Relaxed structures from a DFT study of Ge on Ga's site in GaAlAs2 (P-4m2)

They can include metastable forms and reference structures, such as a clean host or a free molecule. Learned potentials proposed many of the starting structures, and made any amorphous part.

A periodic cell (Al12As24Ga11Ge, charge +1), relaxed in r2SCAN:
48
Lattice="-4.0142 -8.0284 -5.6691 4.0142 -8.0284 5.6691 -8.0284 4.0142 5.6691" pbc="T T T"
Al -6.036 -6.04 -2.815
As -2 -12.028 -1.414
As -6.007 -8.028 -1.401
As -1.998 -8.03 -1.393
As -6.012 -4.021 -1.429
As -2.01 -4.03 -1.425
Ga -4.007 -12.03 0.008
Ga -8.02 -8.026 0.008
Ga -4.007 -8.032 0.03
Ge -12.032 -4.012 0.001
Ga -7.995 -4.022 0.038
Ga -4.012 -4.023 0.008
As 0.006 -14.05 1.422
As -4.001 -10.044 1.446
As 0.019 -10.034 1.446
As -8.009 -6.03 1.434
As -3.998 -6.02 1.432
As 0.02 -6.021 1.443
As -8.008 -2.003 1.425
As -4.006 -2.018 1.428
As 0.013 -2.011 1.428
Al -6.021 -10.009 2.837
Al -5.999 -6.014 2.844
Al -1.993 -6.014 2.843
Al -9.999 -2.032 2.847
Al -6.008 -2.016 2.846
Al -1.992 -10.033 2.851
Al -9.996 -6.001 2.856
Al -2.018 -1.988 2.851
As -1.979 -8.021 4.249
As -1.984 -4.005 4.241
As -5.995 -12.041 4.253
As -5.996 -8.019 4.251
As 2.01 -8.022 4.256
As -6.007 -4.016 4.255
As -6.007 -0.008 4.25
Ga -8.004 -8.005 5.655
Ga -3.988 -8.027 5.671
Ga -0.005 -8.026 5.716
Ga -8.004 -4.013 5.684
Ga -3.995 -4.008 5.662
Ga -8.018 -0.023 5.652
As -3.996 -6.015 7.082
As 0.001 -6.003 7.105
As -3.997 -2.008 7.088
Al -5.986 -6.043 8.506
Al -2.013 -6.044 8.508
Al -5.987 -1.977 8.505

A periodic cell (Al12As24Ga11Ge, charge -1), relaxed in r2SCAN:
48
Lattice="-4.0142 -8.0284 -5.6691 4.0142 -8.0284 5.6691 -8.0284 4.0142 5.6691" pbc="T T T"
Al -2.029 -10.054 -2.834
Al -6.057 -6.026 -2.842
Al -2.035 -6.006 -2.84
As -5.962 -4.01 -1.454
As -2.018 -12.058 -1.432
As -6.033 -8.032 -1.427
As -2.043 -8.032 -1.423
As -1.996 -4 -1.44
Ga -7.963 -3.997 -0.058
Ga -0.02 -12.014 -0.024
Ga -4.024 -8.032 0.013
Ga -0.033 -8.025 0
Ga -3.98 -4.008 -0.004
Ga -0.015 -4.048 -0.018
Ge -10.907 -4.026 0.831
As -0.038 -13.959 1.443
As -4.038 -10.042 1.42
As -0.008 -10.028 1.406
As -8.044 -6.016 1.391
As -4.034 -6.016 1.416
As -0.014 -6.026 1.416
As -8.046 -1.993 1.399
As -4.033 -1.993 1.397
As -0.041 -2.124 1.467
Al -6.053 -10.015 2.819
Al -2.014 -10.025 2.813
Al -6.046 -6.012 2.82
Al -2.023 -6.022 2.823
Al -6.035 -1.998 2.808
Al -2.05 -2.017 2.839
Al 1.977 -9.956 2.875
Al 1.973 -6.102 2.885
As -5.965 -12.034 4.179
As -6.029 -8.016 4.233
As -2.013 -8.026 4.229
As -6.051 -4.003 4.227
As -2.034 -4.022 4.25
As -6.036 0 4.231
As 2.148 -8.033 4.333
Ga 0.068 -8.031 5.578
Ga -4.013 -8.013 5.664
Ga -4.039 -4.01 5.673
Ga -0.01 -4.026 5.668
Ga -4.031 -0.007 5.662
As -4.051 -6.016 7.086
As -0.028 -6.045 7.072
As -4.054 -2.001 7.091
Al -2.031 -6.03 8.478

A periodic cell (Al12As24Ga11Ge, atomic moments summing to 0.5 μB), relaxed in r2SCAN:
48
Lattice="-4.0142 -8.0284 -5.6691 4.0142 -8.0284 5.6691 -8.0284 4.0142 5.6691" pbc="T T T"
Al -1.994 -10.046 -2.817
Al -6.026 -6.004 -2.811
As -1.999 -12.044 -1.403
As -6.001 -8.025 -1.425
As -1.984 -8.024 -1.431
As -6.01 -4.008 -1.399
As -1.994 -4.009 -1.4
Ga -4.007 -12.036 0.021
Ga -8.015 -8.025 -0.008
Ga -3.986 -8.023 -0.003
Ge -11.986 -4.013 0.042
Ga -8.008 -4.012 0.027
Ga -4 -4.017 0.021
As -3.994 -10.022 1.426
As 0.019 -10.023 1.432
As -8.023 -6.031 1.429
As -3.998 -6.026 1.43
As 0.019 -6.035 1.437
As -8.026 -1.993 1.426
As -4.008 -2.01 1.434
As -0.003 -13.969 1.46
As -0.007 -2.087 1.462
Al -6.007 -10.016 2.821
Al -1.989 -10.04 2.845
Al -6.009 -6.017 2.838
Al -1.991 -6.015 2.846
Al -6.016 -2.01 2.841
Al -10.02 -1.989 2.853
Al -2.015 -2.021 2.861
As -5.955 -12.041 4.192
As -6.016 -8.024 4.246
As -1.984 -8.029 4.247
As 2.02 -8.027 4.241
As -6.001 -4.014 4.248
As -6.016 -0.004 4.248
As -2.002 -4.018 4.271
Ga -8.021 -7.999 5.676
Ga -4 -8.028 5.657
Ga 0.022 -8.034 5.686
Ga -8.002 -4.012 5.679
Ga -4.003 -4.021 5.692
Ga -8.017 -0.032 5.68
As -4.008 -6.038 7.093
As 0.013 -6.025 7.097
As -4.002 -1.997 7.088
Al -6 -6.031 8.512
Al -1.997 -6.037 8.494
Al -5.996 -1.995 8.511

A periodic cell (Al12As24Ga11Ge, charge -1), relaxed in r2SCAN:
48
Lattice="-4.0142 -8.0284 -5.6691 4.0142 -8.0284 5.6691 -8.0284 4.0142 5.6691" pbc="T T T"
Al -2.056 -10.106 -2.859
Al -2.055 -5.998 -2.868
Al -6.063 -6.008 -2.844
As -6.039 -8.055 -1.479
As -2.006 -8.045 -1.513
As -2.015 -12.087 -1.434
As -6.037 -4.024 -1.427
As -2.015 -4.038 -1.419
Ga -3.996 -8.035 -0.08
Ga -8.056 -4.035 -0.057
Ga -0.023 -12.024 -0.012
Ga -0.026 -4.091 0.005
Ga -4.027 -4.045 -0.014
Ge -11.87 -4.056 0.072
As -3.998 -10.025 1.345
As 0.009 -10.038 1.397
As -8.082 -6.051 1.371
As -4.027 -6.056 1.388
As 0 -6.087 1.401
As -8.083 -2.032 1.378
As -4.046 -2.042 1.396
As -0.07 -13.914 1.456
As -0.085 -2.214 1.488
Al -6.005 -10.041 2.73
Al -2.011 -10.068 2.795
Al -6.056 -6.052 2.78
Al -2.015 -6.05 2.808
Al -2.066 -2.088 2.844
Al -6.065 -2.033 2.79
As -5.895 -12.066 4.005
As -6.056 -8.061 4.188
As -2.001 -8.066 4.209
As 2.074 -8.071 4.236
As -6.041 -4.047 4.191
As -6.06 -0.029 4.208
As -2.052 -4.069 4.262
Ga -4.035 -8.074 5.601
Ga 0.052 -8.076 5.622
Ga -8.035 -4.046 5.634
Ga -4.037 -0.033 5.617
Ga -4.051 -4.071 5.665
Ga -0.018 -4.046 5.656
As -4.045 -6.095 7.047
As -0.003 -6.081 7.037
As -4.035 -2.033 7.042
Al -2.009 -6.077 8.415
Al -6.014 -6.054 8.495
Al -6.013 -2.055 8.495

A periodic cell (Al24As48Ga23Ge, charge +1), relaxed in r2SCAN:
96
Lattice="8.0284 0 -11.3381 4.0142 12.0426 -5.6691 8.0284 4.0142 11.3381" pbc="T T T"
As 10.041 8.035 -12.764
As 10.037 12.04 -12.747
As 14.056 12.045 -12.742
Ga 12.043 8.033 -11.338
Ga 12.045 12.042 -11.325
As 8.029 2.012 -9.916
As 8.032 6.016 -9.918
As 12.045 6.028 -9.916
As 8.026 10.04 -9.905
As 12.043 10.036 -9.913
As 16.063 14.062 -9.905
Al 10.065 1.99 -8.494
Al 10.04 6.015 -8.507
Al 10.038 10.028 -8.499
Al 14.048 10.03 -8.502
Al 14.052 14.044 -8.501
As 6.027 4.007 -7.093
As 10.026 4.006 -7.098
As 6.033 8.016 -7.09
As 10.042 8.02 -7.089
As 14.046 8.024 -7.091
As 6.026 12.039 -7.087
As 10.023 12.04 -7.091
As 14.042 12.039 -7.092
Ga 8.028 4.01 -5.666
Ga 12.04 4.009 -5.677
Ga 8.042 8.019 -5.668
Ga 12.048 8.023 -5.664
Ge 4.017 12.04 -5.668
Ga 12.036 12.042 -5.67
Ga 16.043 12.033 -5.671
Ga 8.048 12.041 -5.634
As 12.045 14.051 -4.251
As 4.011 2.006 -4.241
As 8.03 2.011 -4.242
As 4.02 6.031 -4.246
As 8.033 6.02 -4.245
As 12.048 6.01 -4.243
As 4.019 10.033 -4.248
As 8.04 10.028 -4.244
As 12.042 10.037 -4.249
As 16.056 10.036 -4.244
As 16.049 14.045 -4.248
Al 6.021 2.005 -2.833
Al 6.028 6.02 -2.836
Al 10.04 6.018 -2.835
Al 14.064 6.043 -2.846
Al 6.053 10.05 -2.822
Al 10.046 10.032 -2.829
Al 14.047 10.039 -2.84
Al 10.048 14.049 -2.832
Al 14.043 14.046 -2.833
Al 18.037 14.062 -2.827
As 2.019 4.021 -1.421
As 6.03 4.014 -1.423
As 10.043 4.012 -1.424
As 14.048 4.014 -1.415
As 6.012 8.033 -1.431
As 10.03 8.024 -1.425
As 14.039 8.032 -1.423
As 10.034 12.044 -1.423
As 14.046 12.041 -1.422
Ga 4.029 4.023 0.001
Ga 8.034 4.017 0.004
Ga 12.02 4.015 0.029
Ga 8.023 8.032 -0.007
Ga 12.029 8.038 -0.004
Ga 16.056 8.043 -0.033
Ga 8.044 12.044 0.015
Ga 12.038 12.034 -0.008
Ga 16.05 12.043 -0.006
As 4.025 2.018 1.424
As 8.028 6.029 1.417
As 12.037 6.034 1.421
As 8.025 10.035 1.424
As 12.042 10.039 1.424
As 12.042 14.053 1.408
Al 6.024 6.021 2.83
Al 10.027 6.023 2.834
Al 14.022 6.005 2.845
Al 10.032 10.025 2.828
Al 14.05 10.023 2.827
Al 10.053 14.023 2.826
Al 14.034 14.018 2.824
As 6.015 4.015 4.244
As 10.033 4.014 4.243
As 10.031 8.028 4.248
As 10.024 12.034 4.247
Ga 12.042 12.021 5.634
Ga 8.024 4.017 5.654
Ga 12.031 4.011 5.669
Ga 8.021 8.037 5.662
Ga 12.036 8.029 5.663
As 8.028 6.024 7.08
Al 10.022 6.045 8.492
Al 10.035 10.041 8.497

A periodic cell (Al24As48Ga23Ge, charge -1), relaxed in r2SCAN:
96
Lattice="8.0284 0 -11.3381 4.0142 12.0426 -5.6691 8.0284 4.0142 11.3381" pbc="T T T"
As 10.027 8.032 -12.763
As 10.036 12.038 -12.757
As 14.05 12.04 -12.74
Ga 12.051 8.026 -11.36
Ga 8.027 8.032 -11.334
Ga 12.048 12.041 -11.333
As 7.986 2.101 -9.889
As 8.027 6.022 -9.923
As 12.043 6.027 -9.926
As 8.025 10.039 -9.91
As 12.049 10.027 -9.926
As 16.07 14.059 -9.91
Al 10.026 2.006 -8.507
Al 10.038 6.011 -8.511
Al 10.047 10.024 -8.519
Al 14.058 10.031 -8.512
As 6.011 4.007 -7.097
As 10.062 4.017 -7.087
As 6.023 8.019 -7.097
As 10.037 8.024 -7.101
As 14.048 8.027 -7.097
As 6.083 12.041 -7.135
As 10.113 12.041 -7.126
As 14.081 12.043 -7.101
Ga 4.018 4.009 -5.661
Ga 8.036 4.012 -5.695
Ga 12.047 4.025 -5.652
Ga 8.035 8.026 -5.675
Ga 12.041 8.018 -5.67
Ga 8.113 12.04 -5.723
Ga 12.085 12.047 -5.681
Ga 16.085 12.05 -5.672
Ge 5.156 12.034 -4.832
As 8.032 2.018 -4.26
As 8.027 6.017 -4.26
As 8.043 10.034 -4.265
As 12.049 10.043 -4.262
As 16.058 10.038 -4.256
As 16.043 14.075 -4.274
As 4.009 2.003 -4.242
As 4.014 6.017 -4.245
As 12.05 6.031 -4.237
As 3.976 9.933 -4.213
As 12.041 14.049 -4.249
Al 6.032 2.012 -2.852
Al 10.041 2.014 -2.847
Al 14.033 5.914 -2.783
Al 6.028 6.019 -2.842
Al 10.034 6.011 -2.845
Al 6.021 10.03 -2.841
Al 10.04 10.024 -2.846
Al 14.048 10.026 -2.843
Al 14.055 14.045 -2.849
Al 18.024 14.048 -2.84
As 14.036 8.011 -1.456
As 2.009 4.015 -1.424
As 6.023 4.013 -1.428
As 10.038 4.013 -1.427
As 6.047 8.018 -1.418
As 10.042 8.021 -1.424
As 10.027 12.035 -1.429
As 14.048 12.039 -1.425
As 14.228 4.018 -1.301
Ga 12.13 4.014 -0.104
Ga 4.021 4.011 -0.001
Ga 8.038 4.008 -0.011
Ga 8.039 8.009 0.004
Ga 12.054 8.015 -0.001
Ga 16.031 8.05 -0.039
Ga 12.032 12.047 -0.002
Ga 8.025 12.053 0.013
Ga 16.052 16.051 -0.002
As 4.019 2.006 1.407
As 8.029 6.01 1.429
As 12.029 5.997 1.4
As 8.036 10.027 1.415
As 12.039 10.033 1.414
As 12.018 14.05 1.426
Al 6.016 2.006 2.829
Al 6.019 6.014 2.833
Al 10.043 6.01 2.827
Al 14.011 6.013 2.828
Al 10.035 10.033 2.833
Al 14.046 10.024 2.823
Al 14.029 14.034 2.822
Al 10.021 14.158 2.889
As 10.038 4.006 4.244
As 10.04 8.021 4.249
As 10.033 12.057 4.212
As 6.026 4.012 4.252
Ga 12.024 12.01 5.633
Ga 8.037 4.014 5.677
Ga 8.025 8.018 5.669
As 8.004 6.024 7.096
Al 10.016 6.028 8.49
Al 10.031 10.035 8.498

A periodic cell (Al24As48Ga23Ge, atomic moments summing to 0.5 μB), relaxed in r2SCAN:
96
Lattice="8.0284 0 -11.3381 4.0142 12.0426 -5.6691 8.0284 4.0142 11.3381" pbc="T T T"
As 10.032 8.029 -12.754
As 10.029 12.044 -12.754
As 14.044 12.042 -12.755
Ga 8.025 8.022 -11.335
Ga 12.04 8.035 -11.338
Ga 12.037 12.048 -11.336
As 8.028 2.05 -9.887
As 8.029 6.014 -9.911
As 12.041 6.028 -9.914
As 8.032 10.035 -9.914
As 12.042 10.043 -9.914
As 16.057 14.05 -9.91
Al 10.05 2.003 -8.496
Al 6.023 6.014 -8.506
Al 10.035 6.012 -8.501
Al 10.034 10.034 -8.502
Al 14.051 10.033 -8.505
Al 14.053 14.048 -8.499
As 6.027 4.014 -7.091
As 10.041 4.007 -7.083
As 6.023 8.029 -7.092
As 10.028 8.027 -7.093
As 14.048 8.029 -7.09
As 10.047 12.041 -7.086
As 14.054 12.041 -7.091
As 6.081 12.055 -7.123
Ga 8.03 4.011 -5.667
Ga 12.047 4.014 -5.659
Ga 8.028 8.03 -5.67
Ga 12.037 8.027 -5.675
Ge 4.021 12.027 -5.67
Ga 8.056 12.045 -5.659
Ga 12.052 12.039 -5.669
Ga 16.053 12.041 -5.672
As 4.02 2.012 -4.247
As 8.028 2.011 -4.239
As 4.016 6.023 -4.248
As 8.03 6.025 -4.246
As 12.041 6.031 -4.246
As 4.009 9.984 -4.192
As 8.031 10.039 -4.243
As 12.043 10.036 -4.245
As 16.054 10.041 -4.245
As 12.045 14.051 -4.249
As 16.056 14.052 -4.246
Al 6.019 2.006 -2.828
Al 6.022 6.024 -2.835
Al 10.037 6.021 -2.832
Al 14.046 6.036 -2.846
Al 6.036 10.03 -2.816
Al 10.041 10.034 -2.831
Al 14.045 10.037 -2.834
Al 10.043 14.05 -2.833
Al 14.046 14.046 -2.834
Al 18.045 14.044 -2.815
As 2.011 4.019 -1.427
As 6.012 4.018 -1.422
As 10.022 4.015 -1.42
As 13.996 4.025 -1.44
As 6.025 8.027 -1.412
As 10.031 8.028 -1.418
As 14.043 8.03 -1.42
As 10.032 12.044 -1.42
As 14.044 12.043 -1.42
Ga 4.011 4.019 -0.001
Ga 8.017 4.014 0.001
Ga 12.012 4.019 0.012
Ga 8.029 8.02 0.009
Ga 12.035 8.035 -0.002
Ga 16.055 8.038 -0.018
Ga 8.025 12.042 0.001
Ga 12.038 12.042 -0.002
Ga 16.049 16.052 0.006
As 4.021 2.014 1.424
As 8.029 6.019 1.433
As 12.039 6.031 1.424
As 8.028 10.038 1.424
As 12.04 10.041 1.425
As 12.041 14.059 1.422
Al 6.02 6.02 2.836
Al 10.033 6.021 2.84
Al 14.036 6.021 2.843
Al 10.032 10.034 2.835
Al 10.034 14.041 2.829
Al 14.056 14.041 2.821
As 10.037 4.013 4.247
As 10.03 8.032 4.248
As 10.033 12.045 4.25
As 6.018 4.016 4.25
Ga 8.028 4.019 5.66
Ga 8.023 8.034 5.666
Ga 12.044 8.028 5.664
Ga 12.041 12.024 5.658
As 8.029 6.024 7.09
Al 10.045 6.036 8.486
Al 10.038 10.043 8.498

A periodic cell (Al12As24Ga11Ge, charge +1), relaxed in HSE06:
48
Lattice="-4.0142 -8.0284 -5.6691 4.0142 -8.0284 5.6691 -8.0284 4.0142 5.6691" pbc="T T T"
Al -6.031 -6.036 -2.815
As -2.004 -12.027 -1.419
As -6.01 -8.029 -1.407
As -1.995 -8.031 -1.397
As -6.011 -4.02 -1.423
As -2.009 -4.028 -1.426
Ga -4.006 -12.032 0.014
Ga -8.018 -8.027 0.012
Ga -4.007 -8.028 0.024
Ge -12.032 -4.012 0.012
Ga -8.004 -4.019 0.032
Ga -4.009 -4.026 0.012
As 0.014 -14.051 1.423
As -4.002 -10.038 1.442
As 0.017 -10.038 1.442
As -8.005 -6.025 1.432
As -3.996 -6.023 1.437
As 0.021 -6.019 1.44
As -8.005 -2.007 1.425
As -4.007 -2.014 1.425
As 0.011 -2.004 1.421
Al -6.019 -10.011 2.837
Al -1.993 -10.036 2.848
Al -9.997 -5.999 2.849
Al -5.999 -6.016 2.847
Al -1.989 -6.015 2.845
Al -9.994 -2.032 2.849
Al -6.006 -2.012 2.848
Al -2.019 -1.991 2.849
As -1.982 -8.026 4.247
As -1.983 -4.005 4.244
As -6.019 -12.042 4.258
As -5.995 -8.023 4.254
As 2.022 -8.026 4.259
As -6.008 -4.014 4.254
As -6.004 -0.004 4.252
Ga -8.009 -8.005 5.651
Ga -3.987 -8.028 5.677
Ga -0.005 -8.024 5.711
Ga -8.005 -4.014 5.685
Ga -3.996 -4.006 5.664
Ga -8.017 -0.022 5.651
As -3.998 -6.014 7.085
As 0.006 -6.009 7.106
As -3.998 -2.009 7.092
Al -5.99 -6.044 8.503
Al -2.012 -6.042 8.506
Al -5.99 -1.979 8.506

A periodic cell (Al12As24Ga11Ge, charge -1), relaxed in HSE06:
48
Lattice="-4.0142 -8.0284 -5.6691 4.0142 -8.0284 5.6691 -8.0284 4.0142 5.6691" pbc="T T T"
Al -2.033 -10.06 -2.836
Al -6.06 -6.03 -2.847
Al -2.038 -6.003 -2.838
As -5.963 -4.011 -1.459
As -2.026 -12.075 -1.442
As -6.031 -8.033 -1.426
As -2.042 -8.035 -1.431
As -2 -3.984 -1.449
Ga -7.962 -3.997 -0.055
Ga -0.034 -12.018 -0.029
Ga -4.021 -8.031 0.014
Ga -0.033 -8.024 -0.002
Ga -3.982 -4.004 -0.006
Ga -0.019 -4.045 -0.028
Ge -10.905 -4.024 0.83
As -0.041 -13.967 1.437
As -4.038 -10.043 1.422
As -0.004 -10.03 1.402
As -8.045 -6.012 1.396
As -4.032 -6.012 1.417
As -0.011 -6.022 1.414
As -8.05 -1.992 1.401
As -4.033 -1.983 1.391
As -0.043 -2.114 1.454
Al -6.058 -10.016 2.817
Al -2.01 -10.023 2.813
Al -6.045 -6.012 2.823
Al -2.019 -6.024 2.824
Al -6.035 -1.999 2.807
Al -2.049 -2.014 2.834
Al 1.967 -9.928 2.889
Al 1.966 -6.128 2.894
As -5.97 -12.034 4.184
As -6.037 -8.019 4.236
As -2.01 -8.027 4.237
As -6.046 -4.003 4.231
As -2.032 -4.021 4.248
As -6.03 0.001 4.231
As 2.196 -8.03 4.363
Ga 0.09 -8.031 5.56
Ga -4.019 -8.011 5.663
Ga -4.035 -4.015 5.678
Ga -0.009 -4.027 5.669
Ga -4.027 -0.005 5.67
As -0.028 -6.054 7.064
As -4.063 -6.019 7.098
As -4.065 -2.005 7.096
Al -2.031 -6.03 8.475

A periodic cell (Al12As24Ga11Ge, net moment 1 μB), relaxed in HSE06:
48
Lattice="-4.0142 -8.0284 -5.6691 4.0142 -8.0284 5.6691 -8.0284 4.0142 5.6691" pbc="T T T"
Al -6.02 -6.003 -2.814
As -1.996 -12.042 -1.407
As -5.998 -8.023 -1.426
As -1.989 -8.027 -1.427
As -6.014 -4.008 -1.403
As -1.991 -4.004 -1.397
Ga -4.003 -12.041 0.019
Ga 0.007 -12.015 0.01
Ga -8.01 -8.03 -0.002
Ga -3.989 -8.02 0.003
Ge -11.993 -4.01 0.042
Ga -8.011 -4.011 0.024
Ga -4.002 -4.017 0.018
As -3.992 -10.025 1.423
As 0.023 -10.021 1.428
As -8.016 -6.03 1.427
As -3.995 -6.021 1.435
As 0.023 -6.032 1.436
As -8.025 -1.994 1.426
As -4.005 -2.012 1.433
As 0.01 -13.966 1.47
As -0.003 -2.086 1.467
Al -6.004 -10.018 2.821
Al -1.986 -10.039 2.841
Al -10.017 -6.03 2.849
Al -6.006 -6.021 2.841
Al -1.986 -6.02 2.848
Al -6.015 -2.01 2.841
Al -10.013 -1.988 2.861
Al -2.012 -2.02 2.861
As -5.955 -12.039 4.193
As -1.984 -8.034 4.25
As 2.015 -8.031 4.24
As -6.004 -4.015 4.249
As -6.016 -8.028 4.251
As -1.999 -4.02 4.267
As -6.01 -0.006 4.252
Ga -4 -8.026 5.664
Ga 0.02 -8.033 5.686
Ga -8.006 -4.009 5.68
Ga -4.003 -4.02 5.686
Ga -8.013 -0.025 5.682
As -4.004 -6.032 7.095
As 0.013 -6.026 7.099
As -4.003 -2.004 7.091
Al -5.999 -6.031 8.512
Al -1.994 -6.037 8.499
Al -5.996 -1.998 8.515

A periodic cell (Al12As24Ga11Ge, charge +1), relaxed in DD-RSH-CAM:
48
Lattice="-4.0142 -8.0284 -5.6691 4.0142 -8.0284 5.6691 -8.0284 4.0142 5.6691" pbc="T T T"
Al -6.032 -6.038 -2.817
As -2.002 -12.025 -1.425
As -6.007 -8.029 -1.412
As -1.998 -8.031 -1.403
As -6.014 -4.021 -1.431
As -2.007 -4.029 -1.431
Ga -4.006 -12.03 0.012
Ga -8.018 -8.026 0.01
Ga -4.006 -8.031 0.027
Ge -12.033 -4.009 0.008
Ga -8.004 -4.022 0.033
Ga -4.01 -4.024 0.009
As 0.014 -14.058 1.428
As 0.018 -10.036 1.445
As -8.005 -6.027 1.44
As -3.996 -6.021 1.439
As 0.022 -6.021 1.449
As -8.005 -2.005 1.427
As -4.007 -2.016 1.433
As 0.011 -1.997 1.418
As -4.003 -10.041 1.452
Al -6.022 -10.013 2.84
Al -1.991 -10.035 2.848
Al -10 -5.998 2.847
Al -5.997 -6.016 2.847
Al -1.99 -6.015 2.845
Al -9.994 -2.033 2.847
Al -6.008 -2.012 2.848
Al -2.015 -1.989 2.846
As -5.997 -8.023 4.249
As -1.978 -8.026 4.243
As -6.007 -4.014 4.249
As -1.983 -4.003 4.236
As -6.007 -0.004 4.246
As -6.02 -12.042 4.257
As 2.023 -8.026 4.257
Ga -8.008 -8.009 5.653
Ga -3.986 -8.026 5.674
Ga -0.003 -8.026 5.713
Ga -8.006 -4.012 5.684
Ga -3.995 -4.008 5.665
Ga -8.018 -0.023 5.653
As -3.998 -6.015 7.093
As 0.004 -6.006 7.11
As -3.998 -2.008 7.095
Al -5.991 -6.043 8.506
Al -2.011 -6.04 8.509
Al -5.987 -1.979 8.509

A periodic cell (Al12As24Ga11Ge, charge -1), relaxed in DD-RSH-CAM:
48
Lattice="-4.0142 -8.0284 -5.6691 4.0142 -8.0284 5.6691 -8.0284 4.0142 5.6691" pbc="T T T"
Al -2.035 -10.059 -2.838
Al -6.063 -6.032 -2.847
Al -2.041 -6.004 -2.841
As -5.965 -4.012 -1.465
As -2.001 -3.984 -1.455
As -2.026 -12.074 -1.448
As -6.031 -8.033 -1.431
As -2.044 -8.036 -1.439
Ga -7.967 -3.997 -0.056
Ga -0.031 -12.019 -0.03
Ga -4.021 -8.032 0.015
Ga -0.034 -8.024 -0.003
Ga -3.982 -4.005 -0.006
Ge -10.908 -4.025 0.827
As -0.045 -13.975 1.438
As -4.039 -10.044 1.43
As -0.001 -10.03 1.41
As -8.047 -6.011 1.401
As -4.033 -6.012 1.423
As -0.008 -6.022 1.422
As -8.052 -1.992 1.405
As -4.035 -1.983 1.395
As -0.047 -2.109 1.455
Al -6.061 -10.016 2.817
Al -2.01 -10.023 2.813
Al -6.046 -6.011 2.823
Al -2.019 -6.024 2.824
Al -6.037 -1.998 2.806
Al -2.052 -2.013 2.834
Al 1.97 -9.925 2.895
Al 1.969 -6.131 2.899
As -5.98 -12.034 4.179
As -6.034 -8.019 4.229
As -2.002 -8.027 4.233
As -6.045 -4.002 4.226
As -2.032 -4.02 4.242
As -6.029 0.002 4.224
As 2.22 -8.029 4.371
Ga 0.1 -8.03 5.56
Ga -8.046 -0.031 5.639
Ga -4.015 -8.011 5.662
Ga -4.035 -4.015 5.678
Ga -0.009 -4.026 5.669
Ga -4.027 -0.005 5.671
As -0.031 -6.055 7.069
As -4.065 -6.019 7.103
As -4.067 -2.004 7.101
Al -2.034 -6.03 8.474

A periodic cell (Al12As24Ga11Ge, net moment 1 μB), relaxed in DD-RSH-CAM:
48
Lattice="-4.0142 -8.0284 -5.6691 4.0142 -8.0284 5.6691 -8.0284 4.0142 5.6691" pbc="T T T"
Al -6.023 -6.005 -2.816
As -1.996 -12.039 -1.413
As -5.996 -8.023 -1.431
As -1.989 -8.027 -1.433
As -6.018 -4.01 -1.409
As -1.992 -4.007 -1.403
Ga -4.004 -12.038 0.019
Ga 0.006 -12.019 0.01
Ga -8.011 -8.028 -0.005
Ga -3.988 -8.023 0.005
Ge -11.987 -4.009 0.041
Ga -8.014 -4.013 0.026
Ga -4.005 -4.016 0.017
As -3.993 -10.026 1.434
As 0.026 -10.021 1.432
As -8.017 -6.033 1.435
As -3.995 -6.019 1.437
As 0.025 -6.032 1.445
As -8.025 -1.991 1.428
As -4.006 -2.014 1.441
As 0.007 -13.977 1.472
As -0.007 -2.076 1.465
Al -6.009 -10.019 2.822
Al -1.983 -10.04 2.841
Al -10.021 -6.028 2.847
Al -6.004 -6.019 2.841
Al -1.987 -6.019 2.848
Al -6.017 -2.011 2.841
Al -10.013 -1.991 2.858
Al -2.012 -2.017 2.86
As -5.96 -12.038 4.19
As -6.018 -8.027 4.245
As -1.978 -8.033 4.244
As 2.027 -8.03 4.243
As -6 -4.015 4.245
As -6.013 -0.006 4.245
As -2 -4.018 4.261
Ga -3.998 -8.024 5.66
Ga 0.026 -8.035 5.689
Ga -8.004 -4.007 5.68
Ga -4.002 -4.022 5.688
Ga -8.015 -0.024 5.681
As -4.005 -6.035 7.103
As 0.011 -6.024 7.102
As -4.003 -2.002 7.092
Al -5.998 -6.03 8.516
Al -1.996 -6.036 8.5
Al -5.991 -1.998 8.518
